Relaxed crystal structures

DyIrAl (Pnma), relaxed in r2SCAN:
{"group": "Pnma", "cell": {"a": 6.859, "b": 4.189, "c": 7.908}, "sites": [["Dy", "4c", 0.0335, 0.25, 0.179], ["Ir", "4c", 0.268, 0.25, 0.8789], ["Al", "4c", 0.1371, 0.25, 0.5601]]}

ZrNiIr (Imma), relaxed in PBEsol:
{"group": "Imma", "cell": {"a": 4.852, "b": 5.241, "c": 7.066}, "sites": [["Zr", "4e", 0, 0.25, 0.6215], ["Ir", "4a", 0, 0, 0], ["Ni", "4c", 0.25, 0.25, 0.25]]}
